Relaxed structures: FePt4Pd4

Films of FePt4Pd4 with (110) faces were cut to different thicknesses. Each has the bulk's composition, and bare surfaces. Indices refer to the conventional cell of the ordered crystal (I4/mmm). The in-plane lattice was held at the bulk's, and all atoms relaxed.

The (110) surface of FePt4Pd4 (I4/mmm), 5.8 Å film, spin-polarized, relaxed in r2SCAN:
9
Lattice="6.1758 0.0058 0 -1.2308 3.694 0 0 0 16.8251" pbc="T T F"
Pd 3.767 1.255 6.511
Pd 1.178 2.445 6.511
Pt 0 0 6.593
Pt 1.844 0.615 8.413
Fe -0.615 1.847 8.413
Pt 3.101 3.085 8.413
Pt 0 0 10.232
Pd 3.767 1.255 10.314
Pd 1.178 2.445 10.314

The (110) surface of FePt4Pd4 (I4/mmm), 5.8 Å film, spin-polarized, relaxed in PBEsol:
9
Lattice="6.1213 -0.0002 0 -1.2235 3.672 0 0 0 16.8251" pbc="T T F"
Pd 3.729 1.242 6.528
Pd 1.169 2.429 6.528
Pt 0 0 6.604
Pt 1.822 0.607 8.413
Fe -0.612 1.836 8.413
Pt 3.076 3.065 8.413
Pt 0 0 10.222
Pd 3.729 1.242 10.297
Pd 1.169 2.429 10.297

The (110) surface of FePt4Pd4 (I4/mmm), 11.6 Å film, spin-polarized, relaxed in r2SCAN:
18
Lattice="6.1758 0.0058 0 -1.2308 3.694 0 0 0 22.6327" pbc="T T F"
Pd 3.758 1.252 6.486
Pd 1.187 2.448 6.486
Pt 0 0 6.561
Pt 1.833 0.611 8.393
Fe -0.615 1.847 8.372
Pt 3.112 3.089 8.393
Pt 0 0 10.279
Pd 3.737 1.245 10.326
Pd 1.208 2.455 10.326
Pd 1.824 0.608 12.307
Pd 3.121 3.092 12.307
Pt -0.615 1.847 12.354
Pt 3.728 1.242 14.24
Pt 1.217 2.458 14.24
Fe 0 0 14.261
Pd 1.802 0.601 16.146
Pt -0.615 1.847 16.072
Pd 3.143 3.099 16.146

The (110) surface of FePt4Pd4 (I4/mmm), 11.6 Å film, spin-polarized, relaxed in PBEsol:
18
Lattice="6.1213 -0.0002 0 -1.2235 3.672 0 0 0 22.6327" pbc="T T F"
Pd 3.727 1.242 6.537
Pd 1.17 2.43 6.537
Pt 0 0 6.597
Pt 1.814 0.604 8.417
Fe -0.612 1.836 8.399
Pt 3.084 3.067 8.417
Pt 0 0 10.297
Pd 3.701 1.233 10.33
Pd 1.196 2.438 10.33
Pd 1.808 0.603 12.302
Pt -0.612 1.836 12.336
Pd 3.09 3.069 12.302
Fe 0 0 14.233
Pt 3.695 1.231 14.216
Pt 1.202 2.44 14.216
Pt -0.612 1.836 16.036
Pd 1.782 0.594 16.096
Pd 3.116 3.078 16.096

The (110) surface of FePt4Pd4 (I4/mmm), 17.4 Å film, spin-polarized, relaxed in r2SCAN:
27
Lattice="6.1758 0.0058 0 -1.2308 3.694 0 0 0 28.4402" pbc="T T F"
Pt 0 0 6.53
Pd 3.756 1.252 6.461
Pd 1.189 2.448 6.461
Fe -0.615 1.847 8.343
Pt 1.831 0.61 8.366
Pt 3.114 3.09 8.366
Pt 0 0 10.258
Pd 3.734 1.244 10.297
Pd 1.211 2.456 10.297
Pd 1.829 0.609 12.289
Pt -0.615 1.847 12.317
Pd 3.116 3.09 12.289
Fe 0 0 14.22
Pt 3.747 1.249 14.22
Pt 1.198 2.451 14.22
Pt -0.615 1.847 16.124
Pd 1.829 0.609 16.151
Pd 3.116 3.09 16.151
Pd 3.734 1.244 18.143
Pd 1.211 2.456 18.143
Pt 0 0 18.182
Pt 1.831 0.61 20.074
Fe -0.615 1.847 20.097
Pt 3.114 3.09 20.074
Pt 0 0 21.91
Pd 3.756 1.252 21.979
Pd 1.189 2.448 21.979

The (110) surface of FePt4Pd4 (I4/mmm), 17.4 Å film, spin-polarized, relaxed in PBEsol:
27
Lattice="6.1213 -0.0002 0 -1.2235 3.672 0 0 0 28.4402" pbc="T T F"
Pd 3.727 1.242 6.535
Pd 1.171 2.43 6.535
Pt 0 0 6.594
Pt 1.812 0.604 8.415
Fe -0.612 1.836 8.398
Pt 3.086 3.068 8.415
Pt 0 0 10.299
Pd 3.698 1.232 10.33
Pd 1.2 2.44 10.33
Pd 1.812 0.604 12.308
Pt -0.612 1.836 12.33
Pd 3.086 3.068 12.308
Fe 0 0 14.22
Pt 3.711 1.236 14.22
Pt 1.187 2.435 14.22
Pd 1.812 0.604 16.132
Pt -0.612 1.836 16.11
Pd 3.086 3.068 16.132
Pt 0 0 18.141
Pd 3.698 1.232 18.111
Pd 1.2 2.44 18.111
Pt 1.812 0.604 20.026
Fe -0.612 1.836 20.042
Pt 3.086 3.068 20.026
Pt 0 0 21.846
Pd 3.727 1.242 21.905
Pd 1.171 2.43 21.905
